Computed properties of Ti2Rh2BiAs (P-4m2)

This crystal was modelled from ZrRhAs (F-43m; itself a constructed crystal) by replacing 50% of the As by P in an ordered pattern, then replacing Zr by Ti, then replacing P by Bi.

Structure relaxed by r2SCAN in our DFT code. Also run on that structure: RPA@r2SCAN (VASP). Relaxed separately: the hybrid HSE06 (our DFT code) and PBEsol (our DFT code).

Computing times, on virtual CPUs of a shared AMD EPYC server
Method | k-points | One run
r2SCAN (our DFT code) | 6×6×5 | 43 s on 1 CPU
PBEsol (our DFT code) | 6×6×5 | 24 s on 1 CPU
MGGAC (VASP) | 6×6×5 | not given
r2SCAN+D3(BJ) (our DFT code) | 6×6×5 | 27 s on 1 CPU
HSEsol (our DFT code) | 4×4×3 | 75 s on 1 CPU
HSE06 (our DFT code) | 4×4×3 | 74 s on 1 CPU
RPA@r2SCAN (VASP) | n/a | not given
One run is the wall time to compute the 6-atom cell from scratch, at fixed geometry with those k-points, plus any analysis of its bands, orbitals and charges, which differs between methods. Semilocal runs correct the energies, forces and stresses of HSEsol (our DFT code) and HSE06 (our DFT code) for a coarse k-mesh, and a single run's time leaves them out. The RPA's time for a cell covers about twenty starts of its program, on the primitive cell and several k-meshes, which count as one run.

Spin-orbit coupling is left out of the properties listed below, though the crystal holds Bi. The RPA's numerical error is about 5 meV per atom in a crystal with a clear gap and 15 in one without, or at times three times that, so it doesn't resolve smaller differences. The HSE06 k-mesh is coarse, which can put its gap about 0.05 eV off.

Band gap (eV): r2SCAN gives 0.90, HSE06 gives 1.41, PBEsol gives 0.72
Formation energy (eV/atom): r2SCAN gives −0.773, HSE06 gives −0.909, PBEsol gives −0.679, RPA@r2SCAN gives −0.715
Volume per atom (Å³): r2SCAN gives 18.43, HSE06 gives 18.15, PBEsol gives 18.11
Bulk modulus (GPa): HSE06 gives 160, PBEsol gives 154
Harmonic-mean electron mass (m_e): r2SCAN gives 0.716
Harmonic-mean hole mass (m_e): r2SCAN gives 0.56, HSE06 gives 0.52, PBEsol gives 0.60

In r2SCAN the gap is direct; the valence edge is mainly Ti d; the conduction edge is mainly Ti d.

At 0 K, r2SCAN finds no imaginary vibration at the zone centre.

The crystal is tetragonal (P-4m2). Its primitive cell in extended XYZ format, in Å:
6
Lattice="0 3.0162 -3.0162 0 3.0162 3.0162 6.0777 0 0" pbc="T T T"
Bi 3.039 0 0
As 0 3.016 0
Ti 0 0 0
Ti 3.039 3.016 0
Rh 4.666 1.508 1.508
Rh 1.412 1.508 -1.508